Relaxed crystal structures

MnCoBe2 (Fm-3m), relaxed in r2SCAN:
{"group": "Fm-3m", "cell": {"a": 5.303}, "sites": [["Mn", "4a", 0, 0, 0], ["Co", "4b", 0.5, 0.5, 0.5], ["Be", "8c", 0.25, 0.25, 0.25]]}
